Relaxed surfaces of SbTe4 (R-3m)

Miller indices refer to the conventional cell with roughly a = 4.3 Å, c = 28.4 Å. A slab's termination, or an adsorbate's site, needn't be the most stable one. Unless it was free, the lattice is the bulk crystal's, which may come from another functional.

A (01-15) slab (5 Sb and 20 Te atoms), relaxed in r2SCAN+rVV10:
25
Lattice="4.4541 0 0 2.227 11.2199 0 0 0 27.0381" pbc="T T F"
Te 2.342 2.229 6.999
Te 4.319 8.788 7.246
Te 4.354 0.235 7.33
Te 4.35 4.461 7.294
Sb 2.168 6.8 7.461
Te 4.399 0.155 10.291
Sb 4.399 4.482 10.288
Te 2.154 6.688 10.319
Te 4.374 9.101 10.392
Te 2.165 2.436 10.466
Te 4.438 9.1 13.286
Te 4.444 0.226 13.508
Sb 2.227 2.379 13.519
Te 4.464 4.532 13.531
Te 2.243 6.878 13.752
Te 2.289 2.322 16.572
Te 2.307 6.877 16.647
Te 4.509 4.603 16.747
Te 4.527 9.29 16.719
Sb 0.055 0.277 16.75
Sb 4.513 9.178 19.577
Te 0.104 0.297 19.744
Te 4.554 4.523 19.708
Te 2.362 7.19 19.792
Te 2.112 2.529 20.039

A (01-18) slab (6 Sb and 24 Te atoms), relaxed in r2SCAN+rVV10 with the first 12 atoms held:
30
Lattice="4.4541 0 0 0 13.7972 0 0 0 29.0707" pbc="T T F"
Te 2.227 6.707 11.647
Te 0 8.998 12.282
Te 2.227 11.099 12.703
Te 0 13.391 13.337
Sb 2.227 1.712 13.778
Te 0 3.831 14.218
Te 2.227 6.123 14.852
Te 0 8.224 15.273
Te 2.227 10.515 15.908
Sb 0 12.634 16.348
Te 2.227 0.955 16.789
Te 0 3.247 17.423
Te 0 1.192 7.405
Te 2.227 3.29 7.529
Te 0 5.359 8.049
Sb 2.227 7.423 8.851
Te 0 9.494 9.155
Te 2.227 11.761 9.838
Te 0 0.277 10.067
Te 2.227 2.501 10.866
Sb 0 4.528 11.286
Te 2.227 5.202 17.999
Te 0 7.741 18.6
Sb 2.227 9.99 19.097
Te 0 12.02 19.363
Te 2.227 0.602 20.705
Te 2.227 4.935 20.917
Te 0 2.425 20.961
Sb 0 7.179 21.391
Te 2.227 9.226 21.886

A (0 1 -1 11) slab (6 Sb and 24 Te atoms), relaxed in r2SCAN+rVV10 with the first 12 atoms held:
30
Lattice="4.4541 0 0 2.227 16.87 0 0 0 26.3096" pbc="T T F"
Te 2.227 9.895 10.759
Te 4.454 2.608 11.345
Te 4.454 12.063 11.735
Sb 2.227 4.634 12.104
Te 2.227 14.076 12.472
Te 4.454 6.661 12.862
Te 4.454 16.244 13.448
Te 2.227 8.829 13.838
Sb 4.454 1.4 14.206
Te 4.454 10.842 14.574
Te 2.227 3.427 14.965
Te 2.227 13.01 15.55
Te 4.457 9.016 7.201
Te 2.226 1.939 7.503
Te 4.454 3.841 8.04
Sb 2.22 10.786 7.985
Te 4.457 13.186 8.564
Te 2.22 15.17 8.972
Te 2.228 5.867 9.112
Te 2.225 0.339 9.788
Sb 4.452 7.76 10.033
Sb 4.456 15.144 16.276
Te 4.456 5.696 16.521
Te 4.453 0.168 17.198
Te 2.234 7.735 17.337
Te 4.451 9.719 17.746
Te 2.227 2.194 18.27
Sb 2.234 12.119 18.325
Te 4.455 4.096 18.806
Te 4.451 13.889 19.108
